Relaxed surfaces of CsB18Ti18N6O6 (P-62m)

Miller indices refer to the conventional cell with roughly a = 5.2 Å, c = 21.6 Å. A slab's termination, or an adsorbate's site, needn't be the most stable one. Unless it was free, the lattice is the bulk crystal's, which may come from another functional.

A (0001) slab (36 B, 2 Cs, 12 N, 12 O and 36 Ti atoms), relaxed in r2SCAN+rVV10:
98
Lattice="5.1976 0 0 0 9.0025 0 0 0 37.99" pbc="T T F"
Cs 0.012 0 8.465
O 1.729 0 10.713
O 4.336 1.482 10.713
O 1.728 2.989 10.726
O 4.332 4.501 10.723
O 1.728 6.014 10.726
O 4.336 7.521 10.713
Ti 3.469 3.002 11.683
Ti 0.878 4.501 11.669
Ti 3.469 6.001 11.683
Ti 3.444 0 11.755
Ti 0.87 1.513 11.761
Ti 0.87 7.49 11.761
N 5.196 0 12.903
N 2.603 1.507 12.895
N 5.194 3.008 12.881
N 2.598 4.501 12.87
N 5.194 5.995 12.881
N 2.603 7.496 12.895
Ti 1.732 3.003 14.143
Ti 4.331 4.501 14.136
Ti 1.732 6 14.143
Ti 1.733 0 14.157
Ti 4.329 1.502 14.151
Ti 4.329 7.501 14.151
B 3.464 0 15.772
B 5.197 0 15.801
B 0.866 1.502 15.77
B 2.598 1.501 15.799
B 0 3.001 15.795
B 3.465 3.002 15.767
B 0.866 4.501 15.765
B 2.599 4.501 15.793
B 0 6.002 15.795
B 3.465 6 15.767
B 0.866 7.501 15.77
B 2.598 7.502 15.799
Ti 1.732 0 17.383
Ti 4.331 1.501 17.383
Ti 1.732 3.002 17.381
Ti 4.33 4.501 17.381
Ti 1.732 6.001 17.381
Ti 4.331 7.502 17.383
B -0.001 0 18.997
B 3.465 0 18.996
B 0.866 1.5 18.995
B 2.598 1.5 18.996
B 3.465 3.001 18.995
B 5.197 3.001 18.994
B 0.866 4.501 18.994
B 2.598 4.501 18.993
B 3.465 6.002 18.995
B 5.197 6.002 18.994
B 0.866 7.502 18.995
B 2.598 7.502 18.996
Ti 1.731 0 20.609
Ti 4.331 1.5 20.609
Ti 1.732 3.001 20.607
Ti 4.331 4.501 20.607
Ti 1.732 6.002 20.607
Ti 4.331 7.503 20.609
B 0 0 22.197
B 3.465 0 22.224
B 0.866 1.499 22.223
B 2.599 1.5 22.195
B 3.464 2.999 22.22
B 5.197 3 22.191
B 0.865 4.501 22.218
B 2.598 4.501 22.189
B 3.464 6.003 22.22
B 5.197 6.002 22.191
B 0.866 7.504 22.223
B 2.599 7.502 22.195
Ti 4.331 1.499 23.847
Ti 1.73 3 23.839
Ti 4.331 4.501 23.833
Ti 1.73 6.003 23.839
Ti 4.331 7.504 23.847
Ti 1.732 0 23.854
N 5.197 0 25.12
N 2.595 1.494 25.109
N 0.004 2.995 25.095
N 2.597 4.501 25.087
N 0.004 6.008 25.095
N 2.595 7.509 25.109
Ti 3.469 2.989 26.229
Ti 0.845 4.501 26.235
Ti 3.469 6.014 26.229
Ti 3.477 0 26.321
Ti 0.87 1.499 26.306
Ti 0.87 7.503 26.306
O 1.733 0 27.267
O 4.327 1.512 27.264
O 1.737 3.02 27.277
O 4.328 4.501 27.277
O 1.737 5.983 27.277
O 4.327 7.49 27.264
Cs 2.611 4.501 29.525

A (11-23) slab (90 B, 5 Cs, 30 N, 30 O and 90 Ti atoms), relaxed in r2SCAN+rVV10 with the first 119 atoms held:
245
Lattice="9.0025 0 0 4.5013 22.9733 0 0 0 30.8653" pbc="T T F"
B 1.5 0.976 12.811
B 4.501 0.976 12.811
B 7.502 0.976 12.811
O 1.497 6.313 12.897
O 4.501 6.315 12.892
O 7.505 6.313 12.897
N 3.001 3.98 12.974
N 6.002 3.98 12.974
N 9.003 3.981 12.975
B 4.501 17 13.067
B 7.502 17 13.067
B 10.503 17 13.067
Ti 4.501 22.139 13.079
Ti 7.502 22.139 13.079
Ti 10.503 22.139 13.079
Ti 3.001 15.18 13.332
Ti 6.001 15.18 13.332
Ti 9.003 15.18 13.331
B 6.002 20.327 13.347
B 9.003 20.327 13.347
B 12.003 20.327 13.347
N 4.501 13.701 13.719
N 7.502 13.702 13.719
N 10.503 13.702 13.719
Ti 2.995 12.309 14.141
Ti 6.007 12.309 14.141
Ti 9.003 12.312 14.132
Ti 3.001 2.207 14.177
Ti 6.001 2.207 14.177
Ti 9.003 2.207 14.177
Ti 1.506 4.782 14.188
Ti 4.501 4.786 14.179
Ti 7.496 4.782 14.188
B 4.501 20.034 14.161
B 7.502 20.034 14.162
B 10.503 20.034 14.162
B 1.5 0.362 14.432
B 4.501 0.362 14.432
B 7.502 0.362 14.432
Ti 6.002 18.222 14.429
Ti 9.003 18.222 14.429
Ti 12.003 18.222 14.429
Cs 9.003 8.4 14.569
O 4.501 11.075 14.61
O 7.505 11.074 14.615
O 10.5 11.074 14.615
B 4.501 16.437 14.706
B 7.502 16.438 14.706
B 10.503 16.438 14.706
B 3.001 0.094 15.256
B 6.002 0.094 15.256
B 9.003 0.094 15.256
O 3.004 5.431 15.342
O 5.999 5.431 15.342
O 9.003 5.433 15.337
N 1.5 3.098 15.419
N 4.501 3.099 15.419
N 7.502 3.098 15.419
B 6.002 16.118 15.512
B 9.003 16.118 15.512
B 12.003 16.118 15.512
Ti 6.002 21.257 15.524
Ti 9.003 21.257 15.524
Ti 12.003 21.257 15.524
Ti 4.501 14.298 15.776
Ti 7.502 14.298 15.776
Ti 10.503 14.298 15.776
B 4.501 19.446 15.791
B 7.502 19.446 15.791
B 10.503 19.446 15.791
N 3.001 12.82 16.164
N 6.002 12.82 16.164
N 9.003 12.819 16.163
Ti 1.5 1.325 16.621
Ti 4.501 1.326 16.621
Ti 7.502 1.325 16.621
Ti 2.995 3.9 16.633
Ti 6.007 3.9 16.633
Ti 9.003 3.904 16.624
Ti 4.501 11.43 16.576
Ti 7.496 11.427 16.586
Ti 10.509 11.427 16.586
B 6.002 19.152 16.606
B 9.003 19.152 16.606
B 12.003 19.152 16.606
Ti 4.501 17.34 16.873
Ti 7.502 17.34 16.874
Ti 10.503 17.34 16.874
B 4.501 22.454 16.877
B 7.502 22.453 16.876
B 10.503 22.453 16.876
Cs 4.501 7.518 17.014
O 3.004 10.192 17.059
O 5.999 10.192 17.059
O 9.003 10.193 17.054
B 6.002 15.556 17.151
B 9.003 15.555 17.151
B 12.003 15.556 17.151
B 6.002 22.185 17.701
B 9.003 22.185 17.701
B 12.003 22.185 17.701
O 1.497 4.549 17.786
O 7.505 4.549 17.786
O 4.501 4.551 17.781
N 3.001 2.216 17.864
N 6.002 2.216 17.864
N 9.003 2.217 17.864
B 4.501 15.236 17.956
B 7.502 15.236 17.956
B 10.503 15.236 17.956
Ti 4.501 20.375 17.968
Ti 7.502 20.375 17.969
Ti 10.503 20.375 17.969
Ti 3.001 13.416 18.221
Ti 6.001 13.416 18.221
Ti 9.003 13.416 18.22
B 6.002 18.564 18.236
B 9.003 18.564 18.236
B 12.003 18.564 18.236
Ti 3.001 0.855 8.275
Ti 6.002 0.855 8.275
Ti 9.003 0.855 8.274
B 6.002 22.177 8.475
B 9.003 22.178 8.475
B 12.003 22.177 8.475
B 4.501 21.747 9.135
B 7.502 21.747 9.135
B 10.503 21.747 9.135
B 1.501 2.124 9.513
B 4.501 2.125 9.514
B 7.502 2.124 9.513
Ti 3.002 3.924 9.466
Ti 6.001 3.924 9.466
Ti 9.003 3.923 9.465
Ti 6.002 19.948 9.567
Ti 9.003 19.948 9.567
Ti 12.003 19.948 9.567
B 4.501 18.245 9.827
B 7.502 18.244 9.827
B 10.503 18.244 9.827
B 3.001 1.826 10.348
B 6.002 1.826 10.348
B 9.003 1.826 10.348
N 1.5 4.889 10.482
N 4.501 4.894 10.482
N 7.502 4.889 10.482
B 6.002 17.816 10.484
B 9.003 17.815 10.483
B 12.003 17.816 10.484
Ti 1.501 0.045 10.649
Ti 4.501 0.045 10.649
Ti 7.502 0.045 10.649
B 4.501 21.183 10.855
B 7.502 21.183 10.855
B 10.503 21.183 10.855
Ti 4.501 16.056 10.989
Ti 7.502 16.053 10.99
Ti 10.504 16.053 10.99
N 3 14.583 11.204
N 6.002 14.583 11.204
N 9.003 14.581 11.208
Ti 1.5 3.043 11.726
Ti 4.501 3.044 11.727
Ti 7.502 3.043 11.726
B 6.002 20.897 11.69
B 9.003 20.897 11.69
B 12.003 20.897 11.69
Ti 2.993 5.493 11.77
Ti 6.01 5.493 11.77
Ti 9.003 5.495 11.767
Ti 4.501 13.32 11.803
Ti 7.504 13.298 11.805
Ti 10.501 13.298 11.805
B 3.001 1.233 11.997
B 6.002 1.233 11.997
B 9.003 1.233 11.997
Ti 4.501 19.104 11.993
Ti 7.502 19.104 11.993
Ti 10.503 19.104 11.993
O 3.015 11.979 12.141
O 5.988 11.979 12.141
O 9.003 12.003 12.151
B 6.002 17.317 12.245
B 9.003 17.317 12.244
B 12.003 17.317 12.245
Cs 4.501 9.314 12.365
N 4.501 11.992 18.621
N 7.504 11.993 18.622
N 10.501 11.993 18.622
Ti 1.503 3.012 19.032
Ti 4.501 3.022 19.025
Ti 7.499 3.012 19.032
Ti 2.994 10.636 19.011
Ti 6.008 10.636 19.011
Ti 9.003 10.635 19.007
B 4.501 18.185 19.001
B 7.502 18.185 19.001
B 10.503 18.185 19.001
Ti 3.001 0.497 19.098
Ti 6.001 0.497 19.098
Ti 9.003 0.498 19.098
Ti 6.002 16.48 19.272
Ti 9.003 16.479 19.272
Ti 12.003 16.48 19.272
B 6.002 21.546 19.423
B 9.003 21.544 19.422
B 12.003 21.546 19.423
Cs 9.003 6.632 19.496
O 4.501 9.33 19.53
O 7.5 9.326 19.543
O 10.505 9.326 19.543
B 7.502 14.764 19.749
B 10.503 14.764 19.749
B 4.501 14.765 19.75
B 4.501 21.368 19.933
B 7.502 21.367 19.933
B 10.503 21.367 19.933
N 1.5 1.402 20.227
N 4.501 1.402 20.249
N 7.503 1.402 20.227
O 3 3.734 20.245
O 6.002 3.734 20.245
O 9.003 3.72 20.243
B 3 14.287 20.367
B 6.002 14.287 20.367
B 9.003 14.287 20.367
Ti 4.501 12.578 20.585
Ti 7.503 12.572 20.587
Ti 10.502 12.572 20.587
N 3.004 11.178 21.046
N 5.999 11.178 21.046
N 9.003 11.175 21.053
Ti 4.501 9.703 21.355
Ti 7.496 9.676 21.374
Ti 10.509 9.676 21.374
Ti 3.003 2.314 21.467
Ti 6 2.314 21.467
Ti 9.003 2.316 21.486
O 9.003 8.711 21.938
O 3.014 8.728 21.992
O 5.988 8.728 21.992
Cs 4.501 5.912 22.132
O 1.506 2.589 22.526
O 7.496 2.589 22.526
O 4.501 2.737 22.496

A (11-22) slab (90 B, 5 Cs, 30 N, 30 O and 90 Ti atoms), relaxed in r2SCAN+rVV10 with the first 150 atoms held:
245
Lattice="9.0025 0 0 0 22.2262 0 0 0 32.635" pbc="T T F"
B 0 17.902 12.496
B 3.001 17.902 12.496
B 6.002 17.902 12.496
Ti 1.5 0.556 12.779
Ti 4.501 0.556 12.778
Ti 7.502 0.556 12.779
O 0 12.561 12.99
O 3.004 12.56 12.995
O 5.999 12.56 12.995
Cs 4.501 9.898 13.243
B 0 21.011 13.243
B 3.001 21.011 13.243
B 6.002 21.011 13.243
Ti 0 6.263 13.253
Ti 2.995 6.26 13.263
Ti 6.007 6.26 13.263
B 1.5 17.672 13.332
B 4.501 17.672 13.332
B 7.502 17.672 13.332
Ti 1.5 3.7 13.535
Ti 4.501 3.7 13.534
Ti 7.502 3.7 13.535
Ti 0 15.893 13.794
Ti 3.001 15.893 13.795
Ti 6.001 15.893 13.795
B 0 1.894 13.991
B 3.001 1.893 13.991
B 6.002 1.893 13.991
B 1.5 20.808 14.086
B 4.501 20.808 14.086
B 7.502 20.808 14.086
O 1.497 7.032 14.338
O 4.501 7.033 14.333
O 7.505 7.032 14.338
N 1.5 14.466 14.342
N 4.501 14.465 14.342
N 7.502 14.466 14.342
Ti 0 19.037 14.551
Ti 3.001 19.037 14.551
Ti 6.002 19.037 14.551
N 0 4.722 14.672
N 3.001 4.722 14.671
N 6.002 4.722 14.671
B 1.5 1.718 14.84
B 4.501 1.718 14.84
B 7.502 1.718 14.84
Ti 0 13.131 14.905
Ti 2.995 13.128 14.915
Ti 6.007 13.128 14.915
B 1.5 17.294 15.022
B 4.501 17.294 15.022
B 7.502 17.294 15.022
Ti 0 22.174 15.305
Ti 3.001 22.174 15.305
Ti 6.002 22.174 15.305
O 1.497 11.952 15.522
O 4.501 11.954 15.516
O 7.505 11.952 15.522
Ti 1.506 5.653 15.79
Ti 4.501 5.655 15.78
Ti 7.496 5.653 15.79
Cs 0 9.29 15.77
B 1.5 20.403 15.77
B 4.501 20.403 15.77
B 7.502 20.403 15.77
B 0 17.065 15.858
B 3.001 17.065 15.858
B 6.002 17.065 15.858
Ti 0 3.092 16.061
Ti 3.001 3.092 16.062
Ti 6.001 3.092 16.062
Ti 1.5 15.285 16.321
Ti 4.501 15.285 16.321
Ti 7.502 15.285 16.321
B 1.5 1.286 16.518
B 4.501 1.286 16.518
B 7.502 1.286 16.518
B 0 20.2 16.612
B 3.001 20.2 16.613
B 6.002 20.2 16.613
O 0 6.425 16.86
O 3.004 6.424 16.865
O 5.999 6.424 16.865
N 0 13.857 16.869
N 3.001 13.858 16.869
N 6.002 13.858 16.869
Ti 1.5 18.429 17.078
Ti 4.501 18.429 17.077
Ti 7.502 18.429 17.078
N 1.5 4.114 17.198
N 4.501 4.115 17.198
N 7.502 4.114 17.198
B 0 1.11 17.367
B 3.001 1.11 17.367
B 6.002 1.11 17.367
Ti 1.506 12.521 17.442
Ti 4.501 12.523 17.432
Ti 7.496 12.521 17.442
B 0 16.686 17.549
B 3.001 16.686 17.549
B 6.002 16.686 17.549
Ti 1.5 21.566 17.832
Ti 4.501 21.566 17.832
Ti 7.502 21.566 17.832
O 0 11.346 18.043
O 3.004 11.345 18.048
O 5.999 11.345 18.048
Ti 0 5.047 18.307
Ti 2.995 5.045 18.316
Ti 6.007 5.045 18.316
Cs 4.501 8.682 18.297
B 0 19.795 18.297
B 3.001 19.795 18.297
B 6.002 19.795 18.297
B 1.5 16.457 18.385
B 4.501 16.457 18.385
B 7.502 16.457 18.385
Ti 1.5 2.484 18.588
Ti 4.501 2.484 18.588
Ti 7.502 2.484 18.588
Ti 0 14.678 18.848
Ti 3.001 14.678 18.848
Ti 6.001 14.678 18.848
B 0 0.678 19.045
B 3.001 0.678 19.045
B 6.002 0.678 19.045
B 1.5 19.593 19.139
B 4.501 19.593 19.139
B 7.502 19.593 19.139
O 1.497 5.816 19.391
O 4.501 5.817 19.386
O 7.505 5.816 19.391
N 4.501 13.25 19.396
N 1.5 13.251 19.396
N 7.502 13.251 19.396
Ti 0 17.822 19.604
Ti 3.001 17.822 19.604
Ti 6.002 17.822 19.604
N 0 3.507 19.725
N 3.001 3.506 19.725
N 6.002 3.506 19.725
B 1.5 0.502 19.893
B 4.501 0.502 19.893
B 7.502 0.502 19.893
Ti 0 11.915 19.959
Ti 2.995 11.913 19.968
Ti 6.007 11.913 19.968
B 1.5 16.079 20.076
B 4.501 16.078 20.076
B 7.502 16.079 20.076
B 0 22.113 8.419
B 3.001 22.113 8.419
B 6.002 22.113 8.419
B 1.5 21.996 8.917
B 4.501 21.997 8.917
B 7.502 21.996 8.917
Ti 0 20.146 9.544
Ti 3.001 20.147 9.544
Ti 6.002 20.147 9.544
B 1.5 18.496 10.001
B 4.501 18.497 10.001
B 7.502 18.496 10.001
Ti 0 1.144 10.282
Ti 3.001 1.145 10.282
Ti 6.002 1.145 10.282
B 0 18.169 10.696
B 3.001 18.171 10.696
B 6.002 18.171 10.696
B 1.5 21.6 10.677
B 4.501 21.6 10.677
B 7.502 21.6 10.677
Ti 0 4.356 11.212
Ti 3.001 4.357 11.213
Ti 6.001 4.357 11.213
B 1.501 2.55 11.43
B 7.502 2.55 11.43
B 4.501 2.55 11.43
Ti 1.501 16.489 11.379
Ti 4.501 16.493 11.378
Ti 7.501 16.489 11.379
B 0 21.403 11.538
B 3.001 21.403 11.538
B 6.002 21.403 11.538
N 0 15.044 11.756
N 3 15.047 11.754
N 6.003 15.047 11.754
Ti 1.501 19.638 12.037
Ti 4.501 19.639 12.036
Ti 7.502 19.638 12.037
N 1.501 5.447 12.079
N 7.502 5.447 12.079
N 4.501 5.45 12.078
B 0 2.336 12.284
B 3.001 2.336 12.284
B 6.002 2.336 12.284
Ti 1.494 13.839 12.491
Ti 7.509 13.839 12.491
Ti 4.501 13.868 12.486
Ti 0 20.963 20.285
Ti 3.001 20.962 20.285
Ti 6.001 20.962 20.285
O 1.503 10.695 20.637
O 4.501 10.696 20.629
O 7.5 10.695 20.637
Ti 1.504 4.419 20.804
Ti 4.501 4.431 20.794
Ti 7.499 4.419 20.804
B 0 15.746 20.845
B 3 15.745 20.845
B 6.002 15.745 20.845
Cs 0 8.04 20.92
Ti 0 1.907 21.146
Ti 3.002 1.906 21.147
Ti 6.001 1.906 21.147
Ti 1.499 14.053 21.268
Ti 4.501 14.06 21.265
Ti 7.503 14.053 21.268
B 1.501 0.001 21.655
B 7.502 0.001 21.655
B 4.501 22.224 21.654
O 0 5.242 21.936
O 3 5.261 21.934
O 6.003 5.261 21.934
N 0 12.73 21.908
N 3.004 12.733 21.901
N 5.998 12.733 21.901
N 1.5 2.942 22.159
N 4.501 2.945 22.184
N 7.503 2.942 22.159
B 0 22.134 22.176
B 3.001 22.131 22.176
B 6.001 22.131 22.176
Ti 1.506 11.289 22.424
Ti 4.501 11.316 22.405
Ti 7.496 11.289 22.424
O 0 10.398 23.098
O 3.013 10.426 23.154
O 5.99 10.426 23.154
Ti 0 3.976 23.319
Ti 3.004 3.976 23.299
Ti 5.999 3.976 23.299
Cs 4.501 7.634 23.572
O 1.507 4.353 24.328
O 7.496 4.353 24.328
O 4.501 4.509 24.279

A (11-21) slab (72 B, 4 Cs, 24 N, 24 O and 72 Ti atoms), relaxed in r2SCAN+rVV10 with the first 110 atoms held:
196
Lattice="9.0025 0 0 4.5013 21.7657 0 0 0 30.5712" pbc="T T F"
Ti 2.995 6.807 12.502
Ti 6.007 6.807 12.502
Ti 9.003 6.808 12.492
N 4.501 15.082 12.621
N 7.502 15.082 12.621
N 10.503 15.082 12.621
Ti 1.5 1.084 12.683
Ti 4.501 1.085 12.683
Ti 7.502 1.084 12.683
B 4.501 17.97 12.969
B 7.502 17.97 12.969
B 10.503 17.97 12.969
Ti 1.5 4.295 13.069
Ti 4.501 4.295 13.069
Ti 7.502 4.295 13.069
Ti 2.995 13.82 13.345
Ti 6.007 13.82 13.345
Ti 9.003 13.821 13.336
B 4.501 21.145 13.35
B 7.502 21.145 13.35
B 10.503 21.145 13.35
O 4.501 7.699 13.475
O 7.505 7.698 13.48
O 10.5 7.698 13.48
B 3.001 2.554 13.732
B 6.002 2.554 13.732
B 9.003 2.554 13.732
B 6.002 17.84 13.825
B 9.003 17.84 13.825
B 12.003 17.84 13.825
N 3.001 5.442 14.08
N 6.002 5.442 14.08
N 9.003 5.443 14.08
O 4.501 12.723 14.079
O 7.505 12.723 14.084
O 10.5 12.723 14.084
B 6.002 21.042 14.211
B 9.003 21.042 14.21
B 12.003 21.042 14.211
Ti 4.501 16.126 14.492
Ti 7.502 16.126 14.492
Ti 10.503 16.126 14.492
B 1.5 2.478 14.596
B 4.501 2.478 14.596
B 7.502 2.478 14.596
Cs 9.003 10.107 14.641
Ti 4.501 19.337 14.878
Ti 7.502 19.337 14.878
Ti 10.503 19.337 14.878
Ti 1.506 6.497 15.082
Ti 4.501 6.498 15.072
Ti 7.496 6.497 15.082
N 6.002 14.772 15.202
N 9.003 14.771 15.201
N 12.003 14.772 15.202
Ti 3.001 0.774 15.263
Ti 6.002 0.774 15.263
Ti 9.003 0.774 15.263
B 6.002 17.66 15.549
B 9.003 17.66 15.549
B 12.003 17.66 15.549
Ti 3.001 3.985 15.649
Ti 6.001 3.985 15.649
Ti 9.003 3.985 15.649
Ti 4.501 13.511 15.916
Ti 7.496 13.51 15.926
Ti 10.509 13.51 15.926
B 6.002 20.835 15.931
B 9.003 20.835 15.931
B 12.003 20.835 15.931
O 3.004 7.388 16.06
O 5.999 7.388 16.06
O 9.003 7.388 16.055
B 1.5 2.244 16.312
B 4.501 2.244 16.312
B 7.502 2.244 16.312
B 4.501 17.529 16.406
B 7.502 17.529 16.406
B 10.503 17.529 16.406
N 1.5 5.132 16.66
N 4.501 5.133 16.66
N 7.502 5.132 16.66
O 3.004 12.412 16.665
O 5.999 12.412 16.665
O 9.003 12.413 16.659
B 4.501 20.731 16.791
B 7.502 20.731 16.791
B 10.503 20.731 16.791
Ti 6.001 15.816 17.072
Ti 9.003 15.816 17.072
Ti 12.004 15.816 17.072
B 3.001 2.168 17.176
B 6.002 2.168 17.176
B 9.003 2.168 17.176
Cs 4.501 9.797 17.221
Ti 6.002 19.026 17.458
Ti 9.003 19.026 17.458
Ti 12.003 19.026 17.458
Ti 2.995 6.186 17.662
Ti 6.007 6.186 17.662
Ti 9.003 6.187 17.653
Ti 1.5 0.464 17.843
Ti 4.501 0.464 17.843
Ti 7.502 0.464 17.843
N 4.501 14.461 17.782
N 7.502 14.462 17.782
N 10.503 14.462 17.782
B 4.501 17.349 18.129
B 7.502 17.35 18.129
B 10.503 17.35 18.129
B 4.501 21.677 8.43
B 7.502 21.677 8.43
B 10.503 21.677 8.43
B 6.002 21.623 8.939
B 9.003 21.623 8.939
B 12.003 21.623 8.939
Ti 4.501 19.857 9.778
Ti 7.502 19.857 9.778
Ti 10.503 19.857 9.778
Ti 3.001 1.38 10.136
Ti 6.002 1.38 10.136
Ti 9.003 1.38 10.136
B 6.002 18.269 10.423
B 9.003 18.269 10.423
B 12.003 18.269 10.423
Ti 3.001 4.673 10.692
Ti 6.001 4.673 10.692
Ti 9.003 4.673 10.692
B 6.002 21.432 10.733
B 9.003 21.432 10.733
B 12.003 21.432 10.733
B 1.5 2.908 11.114
B 4.501 2.908 11.114
B 7.502 2.908 11.114
B 4.501 18.023 11.149
B 7.502 18.023 11.149
B 10.503 18.023 11.149
N 1.5 5.862 11.422
N 4.501 5.86 11.425
N 7.502 5.862 11.422
B 4.501 21.338 11.611
B 7.502 21.338 11.611
B 10.503 21.338 11.611
B 3.001 2.793 11.986
B 6.002 2.793 11.986
B 9.003 2.793 11.986
Ti 6.001 16.438 12.045
Ti 9.003 16.439 12.046
Ti 12.004 16.438 12.045
Ti 6.002 19.647 12.313
Ti 9.003 19.646 12.313
Ti 12.003 19.647 12.313
Ti 1.5 3.713 18.266
Ti 4.501 3.707 18.262
Ti 7.502 3.713 18.266
Ti 2.993 13.238 18.474
Ti 6.01 13.238 18.474
Ti 9.003 13.235 18.471
O 1.502 7.142 18.681
O 4.501 7.141 18.673
O 7.501 7.142 18.681
B 6.003 17.109 18.929
B 9.003 17.109 18.928
B 12.003 17.109 18.929
B 3.001 1.898 19.001
B 6.002 1.898 19.001
B 9.003 1.898 19.002
N 3.001 4.869 19.187
N 6.001 4.869 19.187
N 9.003 4.872 19.179
O 4.501 12.081 19.279
O 7.501 12.082 19.29
O 10.504 12.082 19.29
B 1.5 1.864 19.538
B 4.501 1.863 19.539
B 7.502 1.864 19.538
Ti 4.501 15.494 19.552
Ti 7.504 15.486 19.554
Ti 10.501 15.486 19.554
Cs 9.003 9.508 19.955
Ti 1.51 6.006 20.179
Ti 4.501 5.987 20.155
Ti 7.492 6.006 20.179
N 3.004 14.249 20.33
N 5.998 14.249 20.33
N 9.003 14.25 20.328
Ti 4.501 12.893 20.965
Ti 7.492 12.868 20.991
Ti 10.513 12.868 20.991
O 3.012 6.615 21.142
O 5.99 6.615 21.142
O 9.003 6.613 21.12
O 3.013 12.064 21.796
O 5.99 12.064 21.796
O 9.003 12.064 21.771
Cs 4.501 9.266 22.096

A (11-20) slab (72 B, 4 Cs, 24 N, 24 O and 72 Ti atoms), relaxed in r2SCAN+rVV10 with the first 98 atoms held:
196
Lattice="9.0025 0 0 0 21.61 0 0 0 29.374" pbc="T T F"
Ti 1.5 1.613 12.521
Ti 4.501 1.613 12.521
Ti 7.502 1.613 12.521
Ti 1.5 4.847 12.521
Ti 4.501 4.847 12.521
Ti 7.502 4.847 12.521
O 1.497 8.274 12.523
O 4.501 8.274 12.518
O 7.505 8.274 12.523
O 1.497 13.336 12.523
O 4.501 13.336 12.518
O 7.505 13.336 12.523
Ti 1.5 16.763 12.521
Ti 4.501 16.763 12.521
Ti 7.502 16.763 12.521
Ti 1.5 19.997 12.521
Ti 4.501 19.997 12.521
Ti 7.502 19.997 12.521
B 0 0 13.388
B 3.001 0 13.388
B 6.002 0 13.388
B 0 3.198 13.388
B 3.001 3.198 13.388
B 6.002 3.198 13.388
N 0 6.107 13.388
N 3.001 6.106 13.388
N 6.002 6.106 13.388
Cs 0 10.805 13.388
N 0 15.503 13.388
N 3.001 15.504 13.388
N 6.002 15.504 13.388
B 0 18.412 13.388
B 3.001 18.412 13.388
B 6.002 18.412 13.388
Ti 4.501 7.273 14.247
Ti 4.501 14.337 14.247
B 1.5 0 14.254
B 4.501 0 14.254
B 7.502 0 14.254
B 1.5 3.225 14.254
B 4.501 3.225 14.254
B 7.502 3.225 14.254
Ti 1.506 7.273 14.257
Ti 7.496 7.273 14.257
Ti 1.506 14.337 14.257
Ti 7.496 14.337 14.257
B 1.5 18.385 14.254
B 4.501 18.385 14.254
B 7.502 18.385 14.254
Ti 0 1.613 15.12
Ti 3.001 1.613 15.12
Ti 6.002 1.613 15.12
Ti 0 4.847 15.12
Ti 3.001 4.847 15.12
Ti 6.001 4.847 15.12
O 0 8.274 15.117
O 3.004 8.274 15.122
O 5.999 8.274 15.122
O 0 13.336 15.117
O 3.004 13.336 15.122
O 5.999 13.336 15.122
Ti 0 16.763 15.12
Ti 3.001 16.763 15.12
Ti 6.001 16.763 15.12
Ti 0 19.997 15.12
Ti 3.001 19.997 15.12
Ti 6.002 19.997 15.12
B 1.5 0 15.986
B 4.501 0 15.986
B 7.502 0 15.986
B 1.5 3.198 15.986
B 4.501 3.198 15.986
B 7.502 3.198 15.986
N 1.5 6.106 15.986
N 4.501 6.107 15.986
N 7.502 6.106 15.986
Cs 4.501 10.805 15.986
N 1.5 15.504 15.986
N 4.501 15.503 15.986
N 7.502 15.504 15.986
B 1.5 18.412 15.986
B 4.501 18.412 15.986
B 7.502 18.412 15.986
Ti 0 7.273 16.846
Ti 0 14.337 16.846
B 0 0 16.853
B 3.001 0 16.853
B 6.002 0 16.853
B 0 3.225 16.853
B 3.001 3.225 16.853
B 6.002 3.225 16.853
Ti 2.995 7.273 16.856
Ti 6.007 7.273 16.856
Ti 2.995 14.337 16.856
Ti 6.007 14.337 16.856
B 0 18.385 16.853
B 3.001 18.385 16.853
B 6.002 18.385 16.853
B 0 0 8.414
B 3.001 0 8.414
B 6.002 0 8.414
B 1.5 0 8.951
B 4.501 0 8.95
B 7.502 0 8.951
Ti 0 1.616 9.94
Ti 3.001 1.616 9.94
Ti 6.002 1.616 9.94
Ti 0 19.994 9.94
Ti 3.001 19.994 9.94
Ti 6.002 19.994 9.94
Ti 0 4.908 10.108
Ti 3.001 4.915 10.112
Ti 6.002 4.915 10.112
Ti 0 16.702 10.108
Ti 3.001 16.695 10.112
Ti 6.002 16.695 10.112
N 1.502 6.156 10.735
N 4.501 6.16 10.737
N 7.501 6.156 10.735
N 1.502 15.454 10.735
N 4.501 15.45 10.737
N 7.501 15.454 10.735
B 1.5 0 10.751
B 4.501 0 10.751
B 7.502 0 10.751
B 1.501 3.228 10.755
B 4.501 3.229 10.755
B 7.502 3.228 10.755
B 1.501 18.381 10.755
B 4.501 18.381 10.755
B 7.502 18.381 10.755
B 0 0 11.627
B 3.001 0 11.627
B 6.002 0 11.627
B 0 3.222 11.63
B 3.001 3.223 11.63
B 6.002 3.223 11.63
B 0 18.388 11.63
B 3.001 18.387 11.63
B 6.002 18.387 11.63
Ti 0 7.15 11.736
Ti 3.005 7.176 11.746
Ti 5.997 7.176 11.746
Ti 3.005 14.434 11.746
Ti 5.997 14.434 11.746
Ti 0 14.46 11.736
Ti 1.5 1.604 17.649
Ti 4.501 1.604 17.649
Ti 7.502 1.604 17.649
Ti 1.5 20.006 17.649
Ti 4.501 20.006 17.649
Ti 7.502 20.006 17.649
Ti 1.5 4.886 17.749
Ti 4.501 4.882 17.746
Ti 7.502 4.886 17.749
O 4.501 8.335 17.75
O 4.501 13.275 17.75
Ti 1.5 16.724 17.749
Ti 4.501 16.728 17.746
Ti 7.502 16.724 17.749
O 1.502 8.335 17.76
O 7.501 8.335 17.76
O 1.502 13.275 17.76
O 7.501 13.275 17.76
N 0 6.136 18.519
N 3.002 6.135 18.528
N 6.001 6.135 18.528
N 0 15.474 18.519
N 3.002 15.475 18.528
N 6.001 15.475 18.528
B 0 3.15 18.684
B 3.001 3.151 18.683
B 6.002 3.151 18.683
B 0 18.46 18.684
B 3.001 18.459 18.683
B 6.002 18.459 18.683
Cs 0 10.805 18.751
B 1.501 3.171 19.212
B 4.501 3.171 19.213
B 7.502 3.171 19.212
B 1.501 18.439 19.212
B 4.501 18.439 19.213
B 7.502 18.439 19.212
Ti 1.51 7.379 19.38
Ti 4.501 7.364 19.358
Ti 7.492 7.379 19.38
Ti 1.51 14.231 19.38
Ti 4.501 14.246 19.358
Ti 7.492 14.231 19.38
O 0 8.088 20.247
O 0 13.522 20.247
O 3.013 8.097 20.267
O 5.99 8.097 20.267
O 3.013 13.512 20.267
O 5.99 13.512 20.267
Cs 4.501 10.805 20.995
